Relaxed structures: amorphous Fe75B14Co11

A learned potential made each cell by melting and quenching, and DFT then relaxed it at 0 K.

A cell of the glass, with its volume free (B13Co11Fe73), relaxed in r2SCAN:
97
Lattice="10.211 0 0 0 10.211 0 0 0 10.211" pbc="T T T"
Co 5.347 3.691 0.048
Fe 3.845 7.815 0.03
Co 8.943 7.382 0.079
Fe 0.253 9.979 0.609
Fe 9.27 1.968 0.78
Fe 9.051 4.657 0.899
Fe 1.542 7.901 0.973
Fe 3.33 0.111 1.113
Fe 6.09 1.655 1.083
Fe 6.42 7.871 1.075
Fe 3.467 2.938 1.362
Fe 7.771 10.001 1.425
Fe 2.641 5.64 1.478
Fe 0.947 3.791 1.639
Fe 5.29 5.591 1.658
Fe 7.18 3.693 2.007
Co 1.582 1.621 2.216
Fe 0.161 6.21 2.225
Fe 7.767 6.336 2.259
Co 3.765 7.804 2.333
Fe 9.471 8.424 2.316
Fe 5.369 9.544 2.431
B 7.939 1.66 2.476
B 9.22 2.921 2.606
B 7.299 8.417 2.889
Fe 1.762 9.533 2.853
Co 3.87 1.265 3.019
Fe 9.881 0.836 3.053
Fe 5.158 3.398 3.353
Fe 9.095 4.742 3.517
B 1.473 5.027 3.472
Fe 5.703 7.191 3.537
Fe 3.866 5.442 3.61
Fe 1.82 7.166 3.587
Fe 6.196 1.328 3.682
Fe 2.693 3.301 3.747
Co 8.06 10.062 3.872
Co 6.605 5.099 4.056
Fe 0.428 3.005 4.294
Fe 7.992 2.778 4.424
Fe 8.339 7.279 4.475
Fe 0.034 8.935 4.596
Fe 4.162 9.8 4.649
Fe 1.817 0.903 4.812
B 2.126 8.986 4.88
Fe 6.421 8.964 4.911
Fe 0.185 5.941 5.019
Fe 3.7 7.494 4.976
B 4.079 3.959 5.275
Fe 4.096 1.882 5.403
B 6.57 6.776 5.424
Fe 2.532 5.367 5.55
Fe 9.315 1.116 5.572
Fe 6.03 3.264 5.895
Co 6.736 0.935 5.99
Fe 7.959 5.083 5.973
Co 2.198 3.181 6.198
Fe 5.084 5.616 6.171
Fe 1.586 7.49 6.184
Co 8.456 9.131 6.208
B 0.723 1.847 6.395
Fe 10.11 3.914 6.511
Fe 5.242 8.089 6.604
Fe 3.046 9.314 6.74
Fe 0.679 9.8 6.747
Fe 9.682 7.192 6.997
Fe 8.106 2.809 7.225
Fe 4.695 0.57 7.35
Fe 7.396 7.036 7.304
B 8.261 0.629 7.359
Fe 4.137 3.594 7.555
Co 2.293 1.469 7.716
Fe 1.483 5.438 7.763
Fe 3.436 7.041 7.753
Fe 6.711 9.527 7.867
Fe 6.436 4.636 8.018
Fe 9.914 1.482 8.224
Fe 6.125 2.065 8.413
Fe 8.856 5.278 8.443
B 4.536 8.873 8.361
Fe 9.206 9.128 8.578
Fe 1.235 8.01 8.694
B 0.88 10.186 8.808
Fe 5.879 7.446 8.989
Fe 2.853 9.768 9.108
Fe 0.139 3.545 9.192
Fe 4.414 5.529 9.289
Fe 7.891 0.759 9.437
Fe 4.009 1.774 9.493
Fe 2.528 4.04 9.562
B 2.485 6.343 9.556
Fe 7.755 3.274 9.663
B 7.381 8.877 9.752
Fe 5.472 9.935 9.95
Fe 0.584 5.833 10.01
Fe 1.581 1.728 10.063
Fe 7.061 5.646 10.172

A cell of the glass, with its volume free (B15Co11Fe77), relaxed in r2SCAN:
103
Lattice="10.397 0 0 0 10.397 0 0 0 10.397" pbc="T T T"
B 6.774 1.15 0.085
Fe 5.11 2.5 0.087
Co 2.104 0.351 0.22
Fe 0.404 2.096 0.2
Fe 7.564 3.4 0.154
B 1.544 4.067 0.312
Fe 7.426 5.918 0.277
Fe 1.303 6.137 0.295
Fe 6.156 8.487 0.266
Fe 8.526 8.438 0.515
Fe 8.81 0.867 0.806
B 10.379 7.784 0.759
Fe 3.566 7.11 1.16
Fe 4.724 0.452 1.331
Fe 2.608 2.466 1.274
B 5.684 6.787 1.341
Fe 5.434 4.634 1.468
Co 0.169 9.772 1.544
Fe 9.423 6.13 1.563
Co 9.115 3.025 1.879
Fe 7.123 9.988 1.866
Fe 6.738 2.191 1.964
B 1.616 0.627 2.103
Fe 2.821 5.13 2.145
Fe 2.76 9.269 2.111
Fe 0.567 4.355 2.205
Fe 7.341 7.321 2.424
Fe 1.043 7.292 2.499
Co 5.09 8.567 2.497
Co 4.458 2.695 2.607
Fe 7.73 4.766 2.78
Fe 0.38 1.862 3.082
Co 8.853 0.434 3.245
Fe 5.093 6.245 3.23
Fe 9.319 8.434 3.231
B 4.183 4.407 3.444
Fe 2.971 1.152 3.511
Fe 5.765 0.999 3.718
Fe 2.301 3.453 3.824
Fe 8.11 2.53 3.941
Fe 2.919 7.503 3.851
Fe 1.121 9.818 3.988
Fe 9.362 6.098 4.114
Fe 6.002 3.867 4.165
Fe 6.949 8.972 4.208
Fe 1.496 5.634 4.378
Fe 4.177 9.682 4.396
Fe 10.304 3.828 4.656
B 7.65 0.626 4.856
Fe 6.82 6.336 4.858
Co 4.77 7.615 5.211
Fe 0.456 7.739 5.223
Fe 4.106 5.266 5.31
B 8.464 7.779 5.288
Fe 1.237 1.917 5.38
Fe 4.013 2.695 5.415
Co 9.104 9.676 5.447
B 2.492 8.694 5.506
B 6.136 10.313 5.48
Fe 8.187 4.254 5.603
Fe 6.539 2.14 5.794
Fe 9.31 1.652 5.946
Fe 2.825 0.35 5.953
Fe 1.955 4.039 6.379
Co 0.054 5.793 6.53
Fe 2.568 6.683 6.46
Fe 6.061 4.28 6.72
Fe 6.642 8.624 6.736
Fe 0.835 9.707 6.671
Co 4.945 0.546 6.819
Fe 8.191 6.341 6.77
B 2.608 2.105 7.033
Fe 7.502 0.454 7.072
B 7.994 2.877 7.129
Fe 3.894 8.772 7.168
Fe 5.388 6.581 7.275
Fe 10.074 3.651 7.404
B 9.473 0.166 7.527
Fe 9.139 8.446 7.481
Fe 0.782 1.441 7.826
Fe 3.823 4.806 7.769
Fe 1.012 7.701 8.043
Fe 4.365 2.474 8.059
Fe 2.652 0.132 8.373
Fe 8.018 4.582 8.418
Fe 6.651 2.195 8.493
Fe 1.458 5.17 8.55
B 5.298 8.258 8.65
Fe 8.997 1.884 8.789
Fe 7.279 7.39 8.766
Fe 3.171 7.038 8.892
Fe 5.444 0.161 9.064
Fe 2.255 2.792 9.112
Co 5.802 4.377 9.176
Fe 7.813 10.035 9.253
Fe 9.581 6.72 9.387
Fe 10.339 9.854 9.372
B 3.705 1.211 9.83
Fe 5.196 6.444 9.79
Fe 9.923 4.274 9.99
Fe 3.924 9.108 10.094
Fe 3.498 4.687 10.196
Fe 1.685 8.432 10.373

A cell of the glass, with its volume free (B13Co11Fe73), relaxed in r2SCAN:
97
Lattice="10.2213 0 0 0 10.2213 0 0 0 10.2213" pbc="T T T"
B 10.094 4.259 0.035
Fe 0.65 0.661 0.143
Fe 6.871 9.134 0.131
Fe 2.464 9.233 0.119
Fe 3.509 1.337 0.16
B 5.544 0.622 0.422
Co 9.376 2.407 0.382
Fe 1.631 3.047 0.471
B 3.993 3.341 0.553
Fe 7.645 4.105 0.575
Fe 5.377 4.983 0.631
Fe 7.288 1.469 0.682
Fe 3.041 5.166 0.659
Fe 9.558 6.344 0.677
B 1.092 5.171 0.838
Fe 4.449 9.481 1.556
Co 8.21 8.084 1.778
Fe 9.104 0.265 1.884
Fe 5.319 2.192 1.881
Co 5.967 7.441 1.854
Fe 2.16 0.615 2.015
Fe 3.706 6.994 2.038
Fe 0.54 8.634 1.989
Fe 9.76 4.418 2.136
Fe 3.089 2.772 2.283
B 6.293 3.948 2.296
Co 1.392 6.444 2.401
Fe 7.418 5.617 2.534
Fe 6.626 10.049 2.465
Fe 0.308 2.223 2.638
Fe 7.863 2.676 2.644
Fe 4.42 4.675 2.873
Co 2.646 8.73 3.067
Fe 1.684 4.228 3.339
Fe 9.389 6.789 3.271
B 7.061 7.924 3.589
Fe 3.955 0.7 3.814
B 2.086 1.925 3.831
Fe 0.986 0.162 3.978
Fe 4.872 8.622 3.957
Fe 5.595 6.383 4.114
Fe 8.853 9.048 4.077
Fe 8.953 1.243 4.29
Fe 6.434 1.32 4.375
Fe 9.014 3.861 4.424
Fe 2.912 6.472 4.356
Fe 6.236 3.919 4.473
Fe 0.898 8.018 4.512
B 6.763 9.518 4.524
Fe 3.622 3.134 4.619
Fe 0.567 5.657 4.819
Fe 7.97 5.968 5.038
B 4.328 5.036 5.143
Fe 0.943 2.93 5.331
B 4.72 1.668 5.602
Fe 2.771 9.045 5.582
Fe 2.644 1.13 5.778
Fe 6.809 7.955 5.795
Fe 4.25 7.258 6.126
Co 9.434 7.657 6.118
Fe 0.169 10.017 6.119
Fe 7.833 0.029 6.214
Fe 5.153 9.842 6.245
Fe 2.454 4.773 6.372
Fe 9.071 2.32 6.483
Fe 5.826 5.656 6.463
Co 7.527 4.102 6.622
Fe 6.447 2.028 6.723
Fe 4.634 3.604 6.805
Fe 9.927 4.913 6.787
B 0.875 1.587 6.898
Co 1.647 6.933 6.883
B 2.303 2.668 7.141
Fe 7.764 6.438 7.49
Fe 4.209 1.411 7.665
Fe 3.206 8.396 7.996
Co 5.834 7.912 8.056
Fe 8.299 8.809 8.109
Fe 9.614 0.708 8.229
Fe 0.853 8.898 8.194
Fe 3.77 5.902 8.303
Fe 2.08 0.794 8.409
Fe 0.487 2.949 8.445
Fe 6.724 0.424 8.495
Fe 9.868 6.846 8.462
Fe 7.901 2.505 8.688
Co 6.14 4.805 8.656
Fe 3.207 3.493 8.83
Fe 8.755 4.655 8.773
Co 1.274 5.088 8.86
Fe 4.611 9.802 9.172
Fe 5.523 2.505 9.466
B 8.554 0.318 9.892
Fe 7.275 6.7 9.939
Fe 1.792 7.087 9.886
Fe 4.591 7.443 10.033
Fe 9.58 8.69 10.129

A cell of the glass, with its volume free (B15Co11Fe77), relaxed in r2SCAN:
103
Lattice="10.3969 0 0 0 10.3969 0 0 0 10.3969" pbc="T T T"
Fe 8.897 7.667 0.059
Fe 7.642 5.235 0.293
Fe 0.818 7.925 0.283
Co 5.044 3.417 0.408
Fe 2.902 4.707 0.354
Fe 2.181 10.097 0.377
Fe 0.829 3.325 0.607
Fe 3.253 7.163 0.749
Fe 4.446 1.24 0.798
B 7.695 0.549 1.218
Fe 10.015 9.874 1.245
Fe 7.309 8.879 1.288
B 1.188 1.228 1.423
Fe 9.41 1.796 1.424
B 9.439 6.179 1.425
Fe 4.42 9.273 1.407
Fe 5.717 7.044 1.608
Fe 1.136 5.947 1.699
Fe 9.235 4.183 1.847
Fe 2.791 2.691 1.851
Fe 6.165 4.649 2.115
Fe 7.245 2.436 2.265
Co 1.85 8.595 2.254
Fe 3.759 5.128 2.625
Fe 7.833 6.483 2.632
Fe 9.937 7.823 2.565
Fe 5.932 0.368 2.655
Fe 2.873 0.504 2.897
Fe 4.927 2.554 3.003
Fe 3.896 7.556 3.073
Fe 8.405 0.116 3.224
Fe 1.254 4.127 3.225
Fe 0.712 1.679 3.328
Fe 6.288 8.602 3.531
B 4.369 9.465 3.538
Fe 9.082 2.739 3.84
Co 9.791 5.659 3.785
Fe 0.386 9.719 3.835
Fe 1.716 6.765 3.946
Fe 7.375 4.245 4.157
Fe 5.942 6.355 4.19
Fe 3.018 2.511 4.533
Fe 8.695 8.362 4.544
Co 5.002 4.226 4.607
B 3.849 6.278 4.596
Co 2.555 9.109 4.562
Fe 6.814 1.772 4.683
B 8.017 6.219 4.775
Co 4.527 0.481 4.948
Co 2.681 4.773 5.083
Fe 9.32 0.739 5.375
Fe 0.327 3.095 5.416
Fe 4.673 8.231 5.389
B 9.112 4.756 5.503
Fe 6.953 9.965 5.503
Fe 1.598 0.813 5.571
Fe 0.767 5.536 6.016
Fe 0.634 8.402 6.017
Fe 6.898 7.622 6.218
Fe 8.3 2.933 6.305
B 3.823 3.666 6.344
Fe 9.19 6.782 6.385
Fe 2.658 7.092 6.363
B 5.771 1.056 6.524
Fe 5.808 3.091 6.497
Fe 7.214 5.179 6.463
Fe 4.713 5.759 6.452
Fe 3.146 9.6 6.793
B 0.362 10.22 6.909
Co 3.771 1.598 6.977
Fe 8.819 9.359 7.04
Fe 1.925 3.031 7.067
B 2.783 5.003 7.096
B 4.313 7.837 7.536
Fe 10.002 1.601 7.566
Fe 9.812 4.35 7.578
Fe 5.517 9.637 7.553
Fe 7.49 1.083 7.791
Fe 1.808 0.656 8.202
Fe 6.009 6.615 8.208
Fe 0.427 6.964 8.243
Fe 4.25 4.06 8.42
Fe 6.858 3.938 8.623
Fe 8.335 6.189 8.573
Fe 3.414 6.307 8.645
Fe 5.328 1.828 8.695
Fe 1.579 4.649 8.716
B 0.818 2.77 8.823
Fe 2.404 8.448 8.801
Fe 7.428 8.685 8.808
Fe 0.066 9.387 8.891
Co 3.89 10.375 9.149
Fe 9.126 3.172 9.532
Fe 2.841 2.399 9.617
Co 8.626 0.247 9.728
Fe 5.005 8.181 9.695
B 1.745 6.34 9.881
Fe 0.402 1.178 9.97
Co 10.205 5.487 10.113
Fe 6.164 10.338 10.135
Fe 5.163 5.62 10.234
B 6.844 7.16 10.152
Fe 7.09 2.18 10.331
